Relaxed structures: C2/c ZnSiO3(110) on I-42d CuInS2(101)

2 cells of ZnSiO3(110) on 2 of CuInS2(101), with [1-10] along [11-1]; the film is strained by +3.1% and −2.7% in the plane and +0.1% along its normal. The learned potential PET-MAD placed the film on the substrate, for up to three pairs of terminations. DFT then relaxed up to 6 Å on each side of the interface, with the rest of the substrate held and the rest of the film rigid, and the same atoms of each slab alone.

The strained slab of C2/c ZnSiO3(110) alone (72 O, 24 Si and 24 Zn atoms), relaxed in r2SCAN+rVV10:
120
Lattice="-2.7485 6.1944 0 -8.2456 -6.1944 0 0 0 32" pbc="T T F"
O -9.312 1.111 6.566
O -5.19 4.208 6.566
O -7.497 -0.966 7.189
O -3.375 2.131 7.189
Zn -7.058 -3.416 7.267
Zn -2.935 -0.319 7.266
Si -8.674 0.085 7.61
Si -4.552 3.183 7.609
O -5.403 -2.715 7.967
O -1.28 0.382 7.967
Zn -5.951 -0.87 8.258
O -9.863 -0.811 8.328
Zn -1.829 2.227 8.259
O -5.74 2.286 8.328
O -8.305 -3.405 8.797
O -4.182 -0.307 8.797
O -7.992 0.997 8.859
Si -7.264 2.469 8.863
O -3.869 4.093 8.86
Si -3.142 5.565 8.863
O -7.24 -1.413 10.229
O -3.117 1.685 10.228
Si -8.1 -2.823 10.294
Si -3.977 0.274 10.294
O -4.451 -3.174 10.387
O -0.328 -0.078 10.388
O -9.631 -2.54 10.814
O -5.508 0.557 10.814
Zn -9.694 0.376 11.218
Zn -5.571 3.473 11.218
O -7.351 -3.783 11.38
O -3.228 -0.686 11.38
Si -6.704 -0.382 11.417
Si -2.581 2.716 11.417
O -7.927 0.542 11.902
O -3.804 3.639 11.902
Zn -5.477 -3.52 12.112
Zn -1.354 -0.423 12.112
O -6.02 -1.337 12.549
O -1.897 1.76 12.549
O -10.608 -0.018 13.02
O -6.485 3.079 13.02
Zn -8.402 -4.027 13.455
Zn -4.279 -0.929 13.455
O -8.72 -1.928 13.675
O -4.598 1.169 13.675
O -6.527 -3.764 14.124
O -2.404 -0.667 14.124
Si -9.909 -0.95 14.172
Si -5.786 2.148 14.172
Zn -6.928 -1.752 14.321
Zn -2.805 1.345 14.321
O -6.983 1.278 14.858
O -2.86 4.376 14.858
O -5.291 -1.381 15.235
O -1.168 1.716 15.235
O -9.293 0.063 15.297
Si -8.552 1.513 15.271
O -5.17 3.16 15.297
Si -4.429 4.61 15.271
O -8.714 -2.419 16.703
Si -5.333 -0.771 16.727
O -4.591 0.678 16.703
Si -1.21 2.326 16.727
O -5.843 -4.072 16.763
O -1.72 -0.975 16.763
O -6.901 -0.538 17.14
O -2.779 2.559 17.14
Zn -6.956 2.496 17.68
Zn -2.834 5.593 17.68
Si -8.099 -1.405 17.827
Si -3.977 1.692 17.827
O -8.734 -4.785 17.876
O -4.611 -1.688 17.876
O -9.286 -0.424 18.322
O -5.163 2.673 18.322
Zn -6.856 -4.518 18.542
Zn -2.733 -1.421 18.542
O -7.399 -2.335 18.979
O -3.276 0.762 18.979
O -7.864 2.081 19.45
O -3.741 5.178 19.45
Zn -5.658 -1.928 19.885
Zn -1.535 1.17 19.885
O -5.976 0.171 20.105
O -1.853 3.268 20.105
O -7.91 -4.771 20.615
O -3.788 -1.674 20.615
Si -7.188 1.116 20.581
Si -3.065 4.213 20.581
Zn -8.322 -2.733 20.778
Zn -4.199 0.365 20.778
O -8.386 0.183 21.181
O -4.264 3.28 21.181
O -6.692 -2.289 21.609
O -2.569 0.808 21.609
Si -9.916 0.461 21.702
Si -5.793 3.559 21.702
O -6.644 2.144 21.766
O -2.522 5.241 21.766
Si -6.632 -1.746 23.137
Si -2.509 1.351 23.137
O -6.962 -5.154 23.198
O -2.839 -2.057 23.198
O -5.92 -0.268 23.156
O -1.798 2.829 23.156
O -8.16 -1.572 23.669
O -4.037 1.525 23.669
Zn -7.941 1.584 23.761
Zn -3.818 4.681 23.761
O -5.739 -2.755 24.03
O -1.617 0.342 24.03
Si -9.347 -2.459 24.398
Si -5.224 0.638 24.398
Zn -8.21 -5.15 24.725
Zn -4.087 -2.053 24.725
O -6.394 1.693 24.83
O -2.272 4.79 24.83
O -8.697 -3.483 25.435
O -4.574 -0.385 25.435

The interface (20 Cu, 20 In, 72 O, 40 S, 24 Si and 24 Zn atoms), relaxed in r2SCAN+rVV10:
200
Lattice="-2.7485 6.1944 0 -8.2456 -6.1944 0 0 0 57.6" pbc="T T F"
S -6.893 -0.528 7.096
S -1.396 -0.528 7.096
S -9.383 -2.906 8.297
S -3.886 -2.906 8.297
In -7.856 1.217 8.38
In -2.358 1.217 8.38
In -5.48 -1.175 8.961
In -2.731 5.019 8.961
S -9.729 0.827 9.878
S -4.232 0.827 9.878
Cu -8.348 -3.522 10.236
Cu -5.6 2.673 10.236
S -7.009 -1.733 10.88
S -4.26 4.461 10.88
Cu -8.227 0.115 11.482
Cu -2.73 0.115 11.482
S -6.885 1.922 11.992
S -1.388 1.922 11.992
In -5.497 -2.343 12.74
In -2.748 3.852 12.74
S -9.46 -0.489 13.356
S -3.963 -0.489 13.356
In -8.246 -4.83 13.972
In -5.497 1.364 13.972
S -6.871 -2.906 14.73
S -4.123 3.289 14.73
Cu -8.246 -1.123 15.203
Cu -2.748 -1.123 15.203
S -7.031 0.73 15.819
S -1.534 0.73 15.819
Cu -5.497 -3.61 16.435
Cu -2.748 2.584 16.435
S -9.62 -1.828 16.907
S -4.123 -1.828 16.907
In -8.246 -6.098 17.666
In -5.497 0.097 17.666
S -6.712 -4.244 18.282
S -3.963 1.95 18.282
In -8.246 -2.391 18.898
In -5.497 3.803 18.898
S -6.871 -0.467 19.657
S -1.374 -0.467 19.657
Cu -8.246 1.316 20.129
Cu -2.748 1.316 20.129
S -4.282 -3.025 20.745
S -1.534 3.17 20.745
Cu -5.497 -1.171 21.361
Cu -2.748 5.023 21.361
S -9.62 0.611 21.834
S -4.123 0.611 21.834
In -8.246 -3.659 22.593
In -5.497 2.536 22.593
S -6.712 -1.805 23.208
S -3.963 4.389 23.208
In -8.246 0.048 23.824
In -2.748 0.048 23.824
S -6.871 1.973 24.583
S -1.374 1.973 24.583
Cu -5.497 -2.439 25.056
Cu -2.748 3.755 25.056
S -9.78 -0.586 25.671
S -4.282 -0.586 25.671
Cu -8.253 -4.928 26.297
Cu -5.553 1.228 26.324
S -4.193 3.044 26.715
S -6.792 -3.214 26.786
In -8.206 -1.319 27.465
In -2.69 -1.148 27.485
S -1.286 0.795 28.146
S -6.703 0.536 28.218
In -2.94 2.554 28.797
In -5.519 -3.813 28.898
S -10.019 -1.426 29.151
S -3.958 -1.941 29.485
Cu -5.149 0 29.715
Cu -8.361 -5.833 30.101
Cu -8.909 -2.659 30.483
Cu -5.48 2.757 30.592
S -7.208 -3.895 30.697
S -3.788 1.375 30.844
O -7.244 1.988 31.464
O -3.707 5.348 31.614
Zn -5.745 -2.643 32.175
Zn -1.788 0.884 32.168
O -1.872 3.347 32.233
O -6.153 -0.342 32.292
Si -7.098 0.924 32.656
Si -3.104 4.325 32.701
O -4.083 -1.969 33.034
O -8.401 -4.847 33.22
Zn -4.48 -0.083 33.199
O -8.548 0.436 33.26
O -4.28 3.423 33.388
Zn -8.655 -2.954 33.459
O -6.816 -2.595 33.924
O -2.806 0.575 33.885
O -6.321 1.777 33.88
Si -5.817 3.347 33.928
Si -10.032 0.455 33.952
O -2.384 5.125 33.96
O -5.835 -0.524 35.329
O -1.747 2.612 35.312
Si -6.658 -1.947 35.395
Si -2.577 1.176 35.366
O -7.132 -5.285 35.494
O -5.793 3.888 35.457
O -8.221 -1.659 35.848
O -4.092 1.477 35.914
Zn -8.264 1.286 36.345
Zn -4.17 4.383 36.302
O -1.809 0.222 36.448
O -5.94 -2.871 36.528
Si -9.424 -2.566 36.499
Si -5.289 0.526 36.489
O -6.503 1.457 36.984
O -2.39 4.572 36.976
Zn -8.191 -5.698 37.199
Zn -4.069 -2.601 37.199
O -8.734 -3.515 37.636
O -4.611 -0.417 37.636
O -9.199 0.901 38.107
O -5.077 3.998 38.107
Zn -6.993 -3.107 38.542
Zn -2.871 -0.01 38.542
O -7.312 -1.009 38.762
O -3.189 2.088 38.762
O -5.118 -2.845 39.212
O -0.996 0.253 39.212
Si -8.5 -0.03 39.259
Si -4.377 3.067 39.259
Zn -5.52 -0.833 39.408
Zn -1.397 2.264 39.408
O -9.697 -0.9 39.946
O -5.575 2.198 39.946
O -8.005 -3.559 40.322
O -3.882 -0.462 40.322
O -7.884 0.982 40.384
Si -7.144 2.432 40.358
O -3.762 4.079 40.384
Si -3.021 5.529 40.358
Si -8.047 -2.949 41.814
O -7.306 -1.5 41.79
Si -3.924 0.148 41.814
O -3.183 1.597 41.79
O -4.434 -3.153 41.85
O -0.311 -0.055 41.85
O -9.616 -2.716 42.227
O -5.493 0.382 42.227
Zn -9.671 0.318 42.768
Zn -5.548 3.415 42.768
Si -6.691 -0.486 42.914
Si -2.568 2.611 42.914
O -7.325 -3.866 42.963
O -3.203 -0.769 42.963
O -7.877 0.496 43.409
O -3.754 3.593 43.409
Zn -5.447 -3.599 43.629
Zn -1.324 -0.502 43.629
O -5.99 -1.416 44.066
O -1.867 1.682 44.066
O -10.578 -0.097 44.537
O -6.455 3 44.537
Zn -8.372 -4.105 44.972
Zn -4.249 -1.008 44.972
O -8.691 -2.007 45.192
O -4.568 1.09 45.192
O -6.502 -3.852 45.702
Si -9.902 -1.062 45.668
O -2.379 -0.755 45.702
Si -5.78 2.035 45.668
Zn -6.913 -1.813 45.865
Zn -2.79 1.284 45.865
O -6.978 1.102 46.269
O -2.855 4.2 46.269
O -5.284 -1.37 46.696
O -1.161 1.727 46.696
Si -8.508 1.381 46.789
Si -4.385 4.478 46.789
O -9.359 -0.034 46.853
O -5.236 3.063 46.853
O -8.635 -2.446 48.243
Si -5.224 -0.827 48.224
O -4.512 0.651 48.243
Si -1.101 2.27 48.224
O -8.302 1.959 48.285
O -4.179 5.057 48.285
O -6.751 -0.653 48.756
Zn -10.656 -0.594 48.848
O -2.628 2.444 48.756
Zn -6.533 2.503 48.848
O -8.454 -4.933 49.117
O -4.331 -1.836 49.117
Si -7.939 -1.54 49.485
Si -3.816 1.557 49.485
Zn -6.801 -4.23 49.812
Zn -2.678 -1.133 49.812
O -9.109 -0.485 49.917
O -4.986 2.612 49.917
O -7.288 -2.563 50.522
O -3.165 0.534 50.522
